Relaxed point defects in CuCd2InSe4 (I-42m)

Each is one defect in a periodic cell, named by the atoms that it adds and removes. Nearby atoms may have rearranged, and its site needn't be the most stable one. Unless it was free, the lattice is the bulk crystal's, which may come from another functional.

One Se vacancy (Cd12Cu6In6Se23, charge +2), relaxed in r2SCAN:
47
Lattice="2.9756 -8.9267 -6.0169 2.9756 8.9267 -6.0169 8.9267 -2.9756 6.0169" pbc="T T T"
Cd 5.887 -2.985 -9.142
Cd 9.241 -0.386 -8.623
Cd 5.584 3.298 -8.635
Se 4.361 -4.36 -7.409
Se 7.402 -1.671 -7.389
Se 4.317 1.456 -7.396
In 6.396 -5.514 -6.394
Cu 8.911 -3.01 -6.014
Cu 3.015 -2.905 -6.003
In 5.957 -0.001 -5.971
Cu 8.929 2.967 -6.009
In 11.931 -0.021 -5.937
In 5.931 5.97 -5.944
Se 13.407 -4.378 -4.648
Se 10.3 -1.573 -4.639
Se 4.375 -1.54 -4.587
Se 7.562 1.541 -4.644
Se 4.376 4.348 -4.624
Se 7.58 -4.343 -4.481
Cd 6.02 2.955 -3.07
Cd 8.993 -6.032 -2.979
Cd 11.808 -3.013 -3.041
Cd 5.899 -2.922 -2.975
Cd 8.937 -0.008 -2.986
Cd 2.957 0.06 -3.03
Se 10.482 -10.451 -1.426
Se 10.483 -4.564 -1.376
Se 1.462 -1.421 -1.431
Se 7.364 -1.409 -1.394
Se 4.593 1.397 -1.401
Se 10.524 1.41 -1.422
Se 7.347 4.551 -1.429
Se 7.392 -7.363 -1.346
Se 4.554 -4.514 -1.34
Cu 11.542 5.574 -0.417
In 8.913 2.955 -0.057
In 8.924 -2.975 -0.002
Cu 6.028 0.022 0.004
Cu 11.907 -0.007 -0.021
Se 10.555 -7.345 1.376
Se 7.347 -4.538 1.372
Se 10.497 -1.397 1.368
Se 4.543 -1.342 1.37
Se 7.401 1.403 1.394
Cd 8.914 -5.925 2.968
Cd 5.958 -2.972 2.973
Cd 8.962 -0.023 2.98

One Se vacancy (Cd12Cu6In6Se23, charge -2), relaxed in r2SCAN:
47
Lattice="2.9756 -8.9267 -6.0169 2.9756 8.9267 -6.0169 8.9267 -2.9756 6.0169" pbc="T T T"
Cd 6.009 -2.959 -8.984
Se 4.391 -4.296 -7.456
Se 7.583 -1.543 -7.403
Se 4.45 1.598 -7.431
Cu 3.004 2.98 -6.054
Cu 2.953 -3.061 -5.967
Cu 8.882 -3.043 -5.999
In 5.945 -0.041 -6.03
In 5.495 -6.319 -5.815
Se 7.448 -4.464 -4.677
Se 7.543 1.57 -4.662
Se 13.444 -4.383 -4.603
Se 4.393 -1.602 -4.607
Se 10.344 -1.583 -4.626
Se 4.403 4.421 -4.648
Cd 3.549 -6.476 -3.08
Cd 5.492 -8.428 -3.008
Cd 8.894 -5.883 -3.025
Cd 6.025 -3.032 -3.015
Cd 8.906 -0.014 -3.022
Cd 3.087 0.076 -3.025
Cd 5.95 2.957 -3.03
Cd 11.892 -2.938 -2.943
Se 1.469 -1.391 -1.452
Se 10.526 -10.424 -1.444
Se 7.444 -7.365 -1.357
Se 4.55 -4.516 -1.369
Se 7.337 -1.388 -1.354
Se 10.506 1.42 -1.432
Se 4.567 1.462 -1.406
Se 7.368 4.581 -1.44
Se 10.504 -4.56 -1.345
Cu 11.584 5.629 -0.347
Cu 6.02 -5.908 -0.012
In 8.928 -2.968 0.006
In 3.042 -2.909 0.038
Cu 5.85 0.002 0.018
In 8.912 2.988 -0.037
In 9.003 -8.886 0.077
Se 10.512 -1.387 1.382
Se 7.34 1.435 1.363
Se 7.39 -4.518 1.476
Se 4.352 -1.182 1.528
Se 10.731 -7.572 1.56
Cd 9.063 -6.032 2.958
Cd 5.888 -2.833 2.963
Cd 8.995 0.123 2.976

One Se vacancy (Cd12Cu6In6Se23, charge +1, atomic moments summing to 0.6 μB), relaxed in r2SCAN:
47
Lattice="2.9756 -8.9267 -6.0169 2.9756 8.9267 -6.0169 8.9267 -2.9756 6.0169" pbc="T T T"
Cd 5.924 -3.047 -9.073
Cd 9.223 -0.279 -8.688
Cd 5.682 3.273 -8.685
Se 4.413 -4.386 -7.385
Se 7.449 -1.625 -7.409
Se 4.347 1.481 -7.418
Cu 8.927 -3.001 -6.03
Cu 3.035 -2.944 -6.046
In 5.962 -0.004 -5.974
In 11.94 -0.018 -5.954
Cu 8.929 2.966 -6.01
In 5.942 5.986 -5.962
In 5.84 -6.065 -5.84
Se 4.387 4.359 -4.66
Se 7.541 -4.38 -4.624
Se 13.446 -4.414 -4.636
Se 4.388 -1.564 -4.605
Se 10.312 -1.569 -4.641
Se 7.528 1.575 -4.628
Cd 11.846 -3.016 -3.056
Cd 8.97 -5.918 -3.044
Cd 6.006 -2.951 -3.04
Cd 8.924 0.005 -3.005
Cd 3.041 0.079 -3.021
Cd 5.945 2.977 -3.01
Se 1.472 -1.403 -1.452
Se 10.504 -10.436 -1.443
Se 7.433 -7.324 -1.357
Se 4.591 -4.479 -1.355
Se 10.502 -4.546 -1.378
Se 7.368 -1.394 -1.392
Se 10.519 1.413 -1.431
Se 4.544 1.456 -1.378
Se 7.372 4.563 -1.439
Cu 11.538 5.576 -0.42
Cu 5.978 0.061 -0.054
In 8.912 2.961 -0.053
In 8.944 -2.954 -0.009
Cu 11.894 -0.021 -0.029
Se 10.563 -7.343 1.378
Se 7.365 -4.532 1.366
Se 10.501 -1.394 1.393
Se 4.56 -1.332 1.365
Se 7.373 1.414 1.376
Cd 8.928 -5.925 2.971
Cd 5.974 -2.961 2.97
Cd 8.988 0.071 2.989

One Se vacancy (Cd12Cu6In6Se23, charge -1, atomic moments summing to 0.6 μB), relaxed in r2SCAN:
47
Lattice="2.9756 -8.9267 -6.0169 2.9756 8.9267 -6.0169 8.9267 -2.9756 6.0169" pbc="T T T"
Cd 6.003 -3.012 -8.949
Se 7.574 -1.484 -7.46
Se 4.521 1.617 -7.504
Se 4.417 -4.385 -7.368
Cu 3.039 2.96 -6.099
Cu 2.958 -3.054 -5.966
Cu 8.902 -2.97 -6.044
In 5.944 -0.019 -6.028
In 5.682 -6.146 -5.666
Se 7.518 -4.373 -4.629
Se 13.44 -4.431 -4.567
Se 4.388 -1.578 -4.606
Se 10.34 -1.571 -4.627
Se 7.506 1.578 -4.622
Se 4.385 4.386 -4.638
Cd 3.543 -6.384 -3.195
Cd 5.569 -8.454 -3.118
Cd 8.94 -5.889 -3.001
Cd 6.003 -2.973 -2.985
Cd 11.908 -2.927 -2.956
Cd 8.906 -0.004 -3.016
Cd 3.054 0.074 -3.004
Cd 5.905 2.95 -2.974
Se 10.506 -10.452 -1.458
Se 7.409 -7.354 -1.386
Se 4.546 -4.526 -1.397
Se 1.442 -1.409 -1.449
Se 10.508 1.414 -1.431
Se 7.363 4.56 -1.424
Se 10.527 -4.538 -1.343
Se 7.344 -1.368 -1.336
Se 4.485 1.472 -1.314
Cu 11.511 5.567 -0.364
In 8.972 -8.907 0.036
Cu 5.974 -5.933 -0.011
In 3.001 -2.952 0.023
In 8.93 -2.966 0.017
Cu 5.849 0.005 0.037
In 8.913 2.967 -0.025
Se 7.374 -4.537 1.442
Se 10.541 -1.385 1.362
Se 7.35 1.415 1.393
Se 10.689 -7.567 1.51
Se 4.351 -1.238 1.495
Cd 9.035 -6.035 2.945
Cd 5.879 -2.881 2.954
Cd 9.015 0.081 2.985

One In vacancy (Cd12Cu6In5Se24, charge -3), relaxed in r2SCAN:
47
Lattice="2.9756 -8.9267 -6.0169 2.9756 8.9267 -6.0169 8.9267 -2.9756 6.0169" pbc="T T T"
Cu 5.94 -0.006 -11.991
Cd 6.097 -2.903 -8.928
Cd 8.829 -0.127 -8.937
Cd 5.833 2.9 -8.916
Se 4.383 -4.375 -7.417
Se 7.416 -1.464 -7.279
Se 4.497 1.46 -7.275
Cu 8.857 -2.934 -6.113
Cu 3.041 2.918 -6.105
In 5.945 -5.961 -6.02
In 11.851 -0.008 -5.984
In 5.951 5.905 -6.011
Cu 3.027 -2.916 -5.917
Cu 8.884 2.922 -5.936
Se 4.486 -1.455 -4.756
Se 7.424 1.464 -4.763
Se 4.385 -7.507 -4.589
Se 7.506 -4.377 -4.626
Se 13.46 -4.396 -4.568
Se 10.314 -1.608 -4.613
Se 4.366 4.371 -4.61
Cd 5.805 -2.896 -3.107
Cd 3.065 -0.128 -3.1
Cd 8.848 0.115 -3.123
Cd 6.071 2.881 -3.121
Cd 8.913 -5.93 -3.007
Cd 11.915 2.961 -3.002
Cd 8.905 5.941 -3.016
Cd 11.98 -2.825 -2.91
Se 10.476 -10.493 -1.393
Se 7.352 -7.368 -1.418
Se 4.561 -4.544 -1.407
Se 10.508 -4.546 -1.405
Se 1.419 -1.405 -1.386
Se 7.374 -1.423 -1.449
Se 4.531 1.417 -1.431
Se 10.488 1.389 -1.4
Se 7.344 4.525 -1.4
In 8.945 -2.954 -0.023
Cu 5.966 -0.001 -0.045
In 8.956 2.996 -0.008
Se 10.499 -7.378 1.387
Se 7.377 -4.535 1.387
Se 4.537 -1.396 1.382
Se 10.511 -1.406 1.402
Se 7.365 1.413 1.39
Cd 8.948 -0.001 3.012

One interstitial Se atom (Cd12Cu6In6Se25, charge -2), loosely relaxed in r2SCAN:
49
Lattice="2.9756 -8.9267 -6.0169 2.9756 8.9267 -6.0169 8.9267 -2.9756 6.0169" pbc="T T T"
Cd 5.902 -3.04 -8.987
Cd 8.955 -0.096 -8.999
Cd 5.881 2.894 -9.016
Se 4.332 -4.401 -7.352
Se 7.451 -1.595 -7.389
Se 4.326 1.468 -7.45
In 5.891 -5.979 -5.966
In 11.855 -0.09 -6.04
In 5.908 0.003 -6.024
Cu 8.719 -2.951 -5.86
In 5.957 5.826 -5.864
Cu 3.154 2.648 -5.646
Se 7.442 1.673 -4.764
Se 13.434 -4.571 -4.674
Se 4.303 -1.564 -4.669
Se 4.361 -7.616 -4.575
Se 10.263 -1.555 -4.596
Se 7.398 -4.437 -4.493
Se 4.405 4.27 -4.464
Cd 11.901 -3.066 -3.137
Cd 8.853 0.169 -3.108
Cd 5.742 -3.037 -3.022
Cd 8.933 -5.939 -2.922
Cd 9.021 5.498 -2.867
Cd 6.056 2.944 -2.84
Cd 3.233 -0.204 -2.634
Se 9.795 2.898 -2.504
Se 7.004 -1.259 -1.661
Se 10.455 -10.617 -1.361
Se 7.33 -7.392 -1.366
Se 4.439 -4.622 -1.389
Se 10.451 -4.4 -1.426
Se 1.444 -1.563 -1.271
Se 4.634 1.415 -1.146
Se 7.152 4.55 -1.088
Se 10.076 0.129 -0.775
In 9.078 -2.319 -0.262
Cu 11.799 -5.875 -0.069
In 8.92 2.68 -0.081
Cu 6.077 -5.77 -0.012
Cu 11.877 5.85 0.038
Cu 5.946 -0.162 0.222
Se 7.591 -4.117 0.954
Se 10.521 -7.441 1.311
Se 4.596 -1.632 1.59
Se 7.323 1.313 1.568
Se 10.697 -1.673 1.885
Cd 9.186 -5.565 2.57
Cd 8.967 -0.131 3.079

One interstitial Se atom (Cd12Cu6In6Se25, charge -1, atomic moments summing to 0.7 μB), loosely relaxed in r2SCAN:
49
Lattice="2.9756 -8.9267 -6.0169 2.9756 8.9267 -6.0169 8.9267 -2.9756 6.0169" pbc="T T T"
Cd 5.914 -3.041 -9
Cd 8.943 -0.072 -9.004
Cd 5.907 2.904 -9
Se 4.328 -4.395 -7.378
Se 7.461 -1.597 -7.409
Se 4.327 1.476 -7.45
In 5.899 -0.022 -6.05
In 5.884 -5.961 -5.973
In 11.862 -0.083 -6.036
Cu 8.778 -2.946 -5.922
In 5.974 5.854 -5.912
Cu 3.194 2.65 -5.633
Se 7.423 1.607 -4.75
Se 13.449 -4.528 -4.657
Se 4.324 -1.59 -4.661
Se 4.366 -7.593 -4.583
Se 10.281 -1.572 -4.594
Se 7.436 -4.415 -4.547
Se 4.443 4.304 -4.48
Cd 11.886 -3.07 -3.099
Cd 8.868 0.089 -3.093
Cd 5.804 -3.039 -3.024
Cd 8.884 -5.924 -2.906
Cd 6.062 2.933 -2.874
Cd 8.978 5.584 -2.92
Cd 3.209 -0.196 -2.715
Se 9.789 2.665 -2.473
Se 7.087 -1.293 -1.586
Se 10.453 -10.609 -1.376
Se 7.319 -7.397 -1.351
Se 4.485 -4.616 -1.383
Se 10.43 -4.416 -1.385
Se 1.439 -1.516 -1.29
Se 4.59 1.432 -1.222
Se 7.218 4.569 -1.171
Se 10.139 0.27 -0.669
In 9.03 -2.437 -0.192
Cu 11.809 -5.9 -0.052
Cu 6.033 -5.843 0.037
In 8.91 2.756 -0.004
Cu 11.879 5.883 0.036
Cu 5.909 -0.097 0.165
Se 7.539 -4.221 1.081
Se 10.53 -7.455 1.322
Se 4.578 -1.572 1.539
Se 7.268 1.359 1.552
Se 10.633 -1.628 1.809
Cd 9.186 -5.665 2.664
Cd 8.902 -0.077 3.07

One interstitial In atom (Cd12Cu6In7Se24, charge +3), relaxed in r2SCAN:
49
Lattice="2.9756 -8.9267 -6.0169 2.9756 8.9267 -6.0169 8.9267 -2.9756 6.0169" pbc="T T T"
Cd 8.925 -0.054 -9.074
Cd 5.99 -2.961 -9.042
Cd 5.98 2.936 -8.96
Se 4.522 -4.37 -7.358
Se 7.472 -1.515 -7.424
Se 4.296 1.646 -7.386
Cu 8.887 -2.898 -6.074
In 5.892 0.047 -6.075
Cu 8.927 2.917 -6.053
Cu 2.984 -8.86 -5.986
In 6.009 -6.008 -5.962
Cu 3.01 -3.063 -6.016
In 11.909 -0.024 -6.012
In 5.953 5.927 -6.012
Se 7.574 -4.358 -4.655
Se 10.357 -1.625 -4.659
Se 4.3 -1.508 -4.678
Se 7.43 1.626 -4.68
Se 4.318 4.384 -4.667
Se 4.398 -7.513 -4.6
Se 13.526 -4.287 -4.563
Cd 8.902 0.016 -3.311
Cd 5.744 -3.126 -3.244
Cd 5.885 3.012 -3.055
Cd 11.912 -2.924 -2.976
Cd 8.707 -5.843 -2.846
Cd 3.192 -0.151 -2.744
Se 10.588 -4.666 -1.457
Se 7.466 -1.574 -1.462
Se 10.368 1.573 -1.477
Se 7.261 4.655 -1.496
Se 10.451 -10.553 -1.385
Se 7.321 -7.45 -1.386
Se 4.581 -4.534 -1.384
Se 1.376 -1.402 -1.343
Se 4.679 1.422 -1.33
In 8.955 -3.335 0.011
Cu 6.109 -0.01 0.032
In 8.936 -0.005 0.002
Cu 11.74 0.038 0.005
In 8.896 3.369 -0.012
Se 4.572 -1.389 1.328
Se 10.562 -7.445 1.379
Se 7.297 -4.665 1.448
Se 10.422 -1.551 1.477
Se 7.473 1.547 1.474
Cd 9.161 -5.86 2.861
Cd 5.936 -2.932 2.944
Cd 8.954 0.017 3.317

One interstitial In atom (Cd12Cu6In7Se24, charge +1), relaxed in r2SCAN:
49
Lattice="2.9756 -8.9267 -6.0169 2.9756 8.9267 -6.0169 8.9267 -2.9756 6.0169" pbc="T T T"
Cu 6.013 -0.012 -11.98
Cd 6.045 -2.761 -8.847
Se 4.426 1.558 -7.467
Se 4.42 -4.422 -7.33
Se 7.595 -1.444 -7.314
In 5.992 -5.974 -5.956
Cu 2.991 -2.985 -6.02
Cu 8.918 -2.962 -5.98
In 11.87 0.019 -5.961
In 5.927 0.051 -5.958
Se 4.397 -7.52 -4.591
Se 7.568 -4.401 -4.607
Se 13.46 -4.309 -4.628
Se 4.387 -1.578 -4.636
Se 10.316 -1.567 -4.6
Se 7.514 1.608 -4.616
Se 4.486 4.476 -4.632
Cd 5.977 -2.979 -3.057
Cd 5.996 -8.876 -3.007
Cd 8.952 -5.992 -3.014
Cd 3.003 -5.908 -3.024
Cd 11.872 -2.961 -3
Cd 2.992 -0.051 -3.001
Cd 8.853 -0.035 -3.042
Cd 5.923 2.949 -3.01
Se 10.422 1.459 -1.512
Se 7.27 4.622 -1.461
Se 7.383 -7.344 -1.376
Se 10.517 -4.583 -1.423
Se 4.595 -4.543 -1.427
Se 1.421 -1.411 -1.385
Se 7.335 -1.428 -1.405
Se 4.515 1.407 -1.424
Se 10.407 -10.595 -1.284
In 8.877 -3.066 -0.083
In 3.08 -2.932 -0.058
Cu 11.961 -0.053 -0.127
In 8.795 3.097 -0.085
Cu 5.952 -5.956 -0.006
Cu 5.904 -0.001 -0.036
Se 7.3 1.352 1.349
Se 10.504 -7.352 1.391
Se 7.343 -4.565 1.392
Se 10.444 -1.551 1.371
Se 4.561 -1.367 1.396
In 10.54 1.355 1.539
Cd 8.972 -5.913 2.981
Cd 5.948 -2.973 2.955
Cd 8.752 -0.149 3.171

Se in place of one Cu atom (Cd12Cu5In6Se25, charge +1), loosely relaxed in r2SCAN:
48
Lattice="2.9756 -8.9267 -6.0169 2.9756 8.9267 -6.0169 8.9267 -2.9756 6.0169" pbc="T T T"
Cd 5.852 -2.96 -9.08
Cd 8.976 -0.146 -8.936
Cd 5.799 3.002 -8.92
Se 4.369 -4.379 -7.402
Se 7.466 -1.63 -7.429
Se 4.314 1.489 -7.412
In 6.093 -5.817 -6.106
Cu 8.93 -2.952 -6.021
In 5.961 -0.012 -6.033
Cu 8.912 2.952 -5.98
In 11.781 0.087 -5.874
In 6.012 5.804 -5.897
Se 4.409 -1.595 -4.654
Se 13.358 -4.44 -4.638
Se 7.573 -4.333 -4.585
Se 10.292 -1.578 -4.581
Se 7.505 1.544 -4.614
Se 4.329 4.334 -4.599
Se 4.595 -7.312 -4.497
Cd 3.077 0.067 -3.116
Cd 8.914 -5.969 -2.991
Cd 11.845 -3.081 -3.016
Cd 5.926 -2.991 -3.003
Cd 8.877 -0.02 -2.97
Cd 11.824 2.928 -2.973
Cd 5.954 2.968 -3.013
Cd 8.893 5.881 -2.989
Se 10.335 -10.266 -1.483
Se 1.675 -1.582 -1.532
Se 7.309 -7.358 -1.393
Se 4.552 -4.608 -1.397
Se 10.447 -4.581 -1.354
Se 7.325 -1.45 -1.381
Se 4.563 1.396 -1.397
Se 10.445 1.385 -1.366
Se 7.327 4.532 -1.388
Se 0.572 0.548 -0.463
Cu 11.898 -5.948 0.004
In 8.899 -2.995 0.016
Cu 5.936 -0.038 -0.014
Cu 11.878 -0.031 -0.014
In 8.853 2.942 0.033
Se 10.491 -7.332 1.423
Se 7.344 -4.565 1.424
Se 4.553 -1.44 1.399
Se 10.463 -1.414 1.389
Se 7.274 1.381 1.385
Cd 8.958 0.092 2.935

Se in place of one In atom (Cd12Cu6In5Se25, charge +1), relaxed in r2SCAN:
48
Lattice="2.9756 -8.9267 -6.0169 2.9756 8.9267 -6.0169 8.9267 -2.9756 6.0169" pbc="T T T"
Cd 5.986 -2.938 -8.963
Cd 8.932 -0.002 -9.008
Cd 5.936 2.942 -8.981
Se 4.404 -4.406 -7.417
Se 7.647 -1.634 -7.312
Se 4.296 1.644 -7.299
Se 5.952 -0.005 -6.051
In 5.943 -5.982 -5.998
Cu 9.023 -3.088 -6.001
Cu 2.979 8.913 -6.014
Se 4.348 -1.585 -4.688
Se 7.529 1.585 -4.706
Se 4.364 -7.543 -4.592
Se 7.529 -4.416 -4.616
Se 13.489 -4.382 -4.591
Se 10.372 -1.574 -4.618
Se 4.359 4.414 -4.618
Cd 8.947 -5.971 -3.002
Cd 5.959 -2.977 -3.045
Cd 11.929 -2.965 -2.977
Cd 2.963 0.02 -3.026
Cd 8.903 -0.038 -3.046
Cd 5.906 2.957 -3.038
Se 10.442 1.431 -1.457
Se 10.507 -10.5 -1.391
Se 7.381 -7.37 -1.391
Se 4.536 -4.523 -1.414
Se 10.491 -4.542 -1.399
Se 1.414 -1.403 -1.411
Se 7.333 -1.407 -1.42
Se 4.538 1.391 -1.404
Se 7.388 4.485 -1.449
In 8.955 -8.928 -0.002
Cu 11.894 -5.991 -0.011
Cu 5.964 -5.924 -0.02
In 2.974 -2.961 0
In 8.892 -2.989 -0.028
Cu 5.947 -0.002 0.002
Cu 11.795 0.102 0.017
In 8.934 2.974 0.035
Se 10.512 -7.366 1.426
Se 7.341 -4.541 1.406
Se 4.538 -1.399 1.399
Se 10.457 -1.426 1.374
Se 7.36 1.395 1.394
Cd 8.932 -5.933 3.001
Cd 5.952 -2.944 3.011
Cd 8.925 -0.005 3.007

Cu in place of one Se atom (Cd12Cu7In6Se23, charge +3), relaxed in r2SCAN:
48
Lattice="2.9756 -8.9267 -6.0169 2.9756 8.9267 -6.0169 8.9267 -2.9756 6.0169" pbc="T T T"
Cd 5.875 -3.152 -9.245
Cd 9.25 -0.326 -8.651
Cd 5.639 3.324 -8.664
Cu 5.517 -0.448 -8.561
Se 7.353 -1.614 -7.461
Se 4.379 1.407 -7.479
Se 4.371 -4.363 -7.429
In 6.405 -5.508 -6.396
Cu 8.943 -3.066 -6.009
Cu 3.037 -2.903 -6.03
In 5.981 0.028 -5.816
Se 13.458 -4.311 -4.66
Se 10.269 -1.499 -4.721
Se 4.443 4.313 -4.714
Se 4.365 -1.546 -4.575
Se 7.616 1.601 -4.639
Se 7.567 -4.305 -4.497
Cd 11.645 -3.009 -3.125
Cd 6.047 2.982 -3.059
Cd 8.994 -5.999 -3.012
Cd 8.956 0.019 -2.982
Cd 2.981 0.101 -3.024
Cd 5.915 -2.891 -2.949
Se 10.518 -10.415 -1.454
Se 10.553 1.474 -1.472
Se 7.389 4.599 -1.459
Se 7.413 -7.327 -1.369
Se 10.49 -4.56 -1.383
Se 1.49 -1.386 -1.44
Se 7.386 -1.368 -1.396
Se 4.626 1.427 -1.406
Se 4.58 -4.499 -1.341
Cu 11.607 5.652 -0.423
Cu 11.859 0.054 -0.056
In 8.916 2.968 -0.098
In 8.994 -8.902 0.037
Cu 6.001 -5.922 -0.013
In 8.933 -2.954 -0.019
In 3.001 -2.91 0.046
Cu 6.05 0.056 0.007
Se 10.544 -1.389 1.322
Se 10.587 -7.327 1.364
Se 7.37 -4.509 1.363
Se 4.563 -1.297 1.364
Se 7.43 1.443 1.38
Cd 8.971 -5.872 2.93
Cd 5.995 -2.919 2.942
Cd 8.997 -0.018 2.927

Cu in place of one Se atom (Cd12Cu7In6Se23, charge -1), relaxed in r2SCAN:
48
Lattice="2.9756 -8.9267 -6.0169 2.9756 8.9267 -6.0169 8.9267 -2.9756 6.0169" pbc="T T T"
Cd 6.054 -2.883 -9.017
Cd 8.468 0.409 -8.924
Cd 6.348 2.491 -8.942
Se 4.396 -4.216 -7.508
Se 7.573 -1.561 -7.318
Se 4.383 1.567 -7.324
In 5.696 -6.159 -6.138
Cu 8.914 -3.064 -5.957
In 5.93 -0.053 -5.956
In 11.932 0.033 -5.91
Cu 4.166 -7.766 -5.004
Se 7.418 -4.501 -4.706
Se 7.569 1.566 -4.657
Se 13.465 -4.33 -4.604
Se 4.362 -1.622 -4.579
Se 10.33 -1.594 -4.584
Se 4.41 4.44 -4.639
Cd 6.034 3.032 -3.068
Cd 8.88 -5.921 -3.046
Cd 6.002 -3.053 -3.032
Cd 8.908 -0.001 -2.984
Cd 3.087 0.095 -3.028
Cd 11.886 -2.95 -2.912
Se 4.677 1.466 -1.488
Se 10.517 -10.381 -1.426
Se 7.414 -7.367 -1.362
Se 10.472 -4.587 -1.356
Se 4.553 -4.537 -1.363
Se 1.497 -1.375 -1.435
Se 7.335 -1.426 -1.376
Se 10.512 1.44 -1.411
Se 7.403 4.613 -1.421
Cu 11.607 5.67 -0.365
Cu 6.035 -5.9 0.006
In 8.924 -2.979 0.011
Cu 5.897 -0.002 0.002
Cu 11.887 0.04 0.023
In 8.93 3.009 -0.021
Cu 11.861 -6.03 0.059
In 3.057 -2.91 0.052
Se 10.489 -1.39 1.401
Se 7.354 1.44 1.353
Se 7.386 -4.508 1.49
Se 4.383 -1.176 1.506
Se 10.686 -7.554 1.557
Cd 9.051 -6.005 2.977
Cd 5.906 -2.81 2.961
Cd 8.992 0.134 2.98

Cu in place of one Se atom (Cd12Cu7In6Se23, charge -3), loosely relaxed in r2SCAN:
48
Lattice="2.9756 -8.9267 -6.0169 2.9756 8.9267 -6.0169 8.9267 -2.9756 6.0169" pbc="T T T"
Se 5.314 -0.71 -10.57
Cd 6.014 -2.761 -8.993
Cd 8.564 0.495 -8.65
Cd 6.465 2.621 -8.703
Se 4.395 -4.332 -7.566
Se 4.382 1.59 -7.263
Se 7.603 -1.593 -7.191
In 5.367 -6.461 -6.107
Cu 8.86 -3.219 -5.868
In 5.921 -0.058 -5.937
In 11.991 -0.111 -5.904
Cu 8.939 2.975 -5.855
In 5.844 6.047 -5.928
Se 7.29 -4.66 -4.701
Cu 4.019 -7.929 -4.554
Se 4.347 -1.7 -4.648
Se 4.292 4.424 -4.591
Se 10.366 -1.698 -4.545
Se 7.485 1.531 -4.531
Cd 8.875 -6.025 -3.097
Cd 5.987 -3.119 -3.06
Cd 3.045 0.013 -3.13
Cd 11.918 2.721 -3.102
Cd 8.68 6.031 -3.085
Cd 12.132 -3.023 -3.016
Cd 5.921 3.047 -2.955
Cd 8.978 -0.034 -2.94
Se 10.414 -10.422 -1.616
Se 1.456 -1.518 -1.648
Se 10.5 -4.578 -1.465
Se 4.499 1.389 -1.477
Se 7.295 -1.475 -1.414
Se 10.415 1.472 -1.371
Se 7.356 4.55 -1.385
Se 7.503 -7.322 -1.168
Se 4.579 -4.422 -1.176
Cu 11.825 -6.106 -0.044
In 8.908 -3.032 -0.041
Cu 5.714 -0.163 -0.045
Cu 11.8 0.058 -0.014
In 9.04 3.233 0.529
Se 7.115 1.267 1.271
Se 10.431 -1.42 1.361
Se 10.731 -7.638 1.524
Se 7.38 -4.504 1.509
Se 4.188 -1.186 1.538
Cd 8.851 0.185 2.85
Cu 9.199 -2.718 5.376

Cu in place of one Se atom (Cd12Cu7In6Se23, charge +2, atomic moments summing to 0.6 μB), relaxed in r2SCAN:
48
Lattice="2.9756 -8.9267 -6.0169 2.9756 8.9267 -6.0169 8.9267 -2.9756 6.0169" pbc="T T T"
Cd 5.926 -3.196 -9.143
Cd 9.234 -0.215 -8.751
Cd 5.737 3.292 -8.753
Cu 5.586 -0.409 -8.549
Se 7.423 -1.569 -7.472
Se 4.411 1.444 -7.497
Se 4.412 -4.387 -7.392
Cu 3.054 -2.912 -6.078
Cu 8.984 -3.053 -6.013
In 5.852 -6.066 -5.856
In 5.992 0.024 -5.814
Se 7.527 -4.353 -4.653
Se 10.282 -1.489 -4.714
Se 4.446 4.329 -4.734
Se 13.504 -4.339 -4.628
Se 4.379 -1.563 -4.591
Se 7.581 1.64 -4.618
Cd 8.966 -5.892 -3.088
Cd 11.69 -2.997 -3.126
Cd 6.026 -2.936 -3.034
Cd 8.942 0.041 -2.992
Cd 3.053 0.106 -3.008
Cd 5.967 3.008 -2.993
Se 10.53 -10.407 -1.467
Se 1.483 -1.368 -1.454
Se 10.555 1.469 -1.464
Se 7.422 4.603 -1.463
Se 7.44 -7.286 -1.395
Se 4.613 -4.472 -1.377
Se 10.496 -4.541 -1.401
Se 7.386 -1.367 -1.409
Se 4.569 1.477 -1.383
Cu 11.619 5.68 -0.386
Cu 6.007 0.085 -0.065
In 8.925 2.971 -0.076
In 8.993 -8.895 0.005
Cu 5.993 -5.922 -0.021
In 3.001 -2.909 0.009
In 8.95 -2.934 -0.034
Cu 11.845 0.03 -0.033
Se 10.584 -7.315 1.345
Se 7.383 -4.503 1.349
Se 4.576 -1.301 1.334
Se 10.534 -1.397 1.36
Se 7.402 1.442 1.36
Cd 8.971 -5.876 2.934
Cd 6.004 -2.91 2.93
Cd 9.013 0.073 2.952

Cu in place of one Se atom (Cd12Cu7In6Se23, charge -2, atomic moments summing to 0.6 μB), relaxed in r2SCAN:
48
Lattice="2.9756 -8.9267 -6.0169 2.9756 8.9267 -6.0169 8.9267 -2.9756 6.0169" pbc="T T T"
Cd 6.046 -2.866 -9.032
Cd 6.41 2.5 -8.968
Cd 8.452 0.399 -8.938
Se 4.39 -4.216 -7.532
Se 7.574 -1.573 -7.31
Se 4.409 1.572 -7.347
In 5.691 -6.102 -6.028
Cu 8.971 -3.039 -5.969
In 5.936 -0.049 -5.967
Cu 4.173 -7.793 -4.997
Se 7.486 -4.431 -4.684
Se 13.476 -4.326 -4.63
Se 4.366 -1.611 -4.58
Se 10.363 -1.578 -4.581
Se 7.557 1.565 -4.641
Se 4.4 4.438 -4.642
Cd 6.002 3.024 -3.052
Cd 8.864 -5.935 -3.026
Cd 5.993 -3.059 -3.018
Cd 8.922 -0.006 -2.986
Cd 3.062 0.09 -3.019
Cd 11.919 -2.961 -2.929
Se 10.516 -10.42 -1.454
Se 1.454 -1.388 -1.474
Se 4.636 1.467 -1.468
Se 7.383 -7.368 -1.354
Se 10.478 -4.578 -1.361
Se 7.332 -1.419 -1.376
Se 10.502 1.446 -1.417
Se 7.41 4.595 -1.438
Se 4.548 -4.529 -1.345
Cu 11.667 5.725 -0.312
Cu 6.024 -5.893 0.025
In 8.921 -2.978 0.008
In 3.033 -2.882 0.038
Cu 5.853 -0.033 -0.006
Cu 11.902 0.043 -0.008
In 8.898 2.982 0.04
In 8.987 -8.887 0.071
Cu 11.87 -6.034 0.053
Se 10.495 -1.383 1.381
Se 7.287 1.38 1.377
Se 10.723 -7.572 1.547
Se 7.389 -4.51 1.484
Se 4.356 -1.174 1.524
Cd 9.062 -6.036 2.951
Cd 5.893 -2.811 2.95
Cd 8.975 0.118 2.978
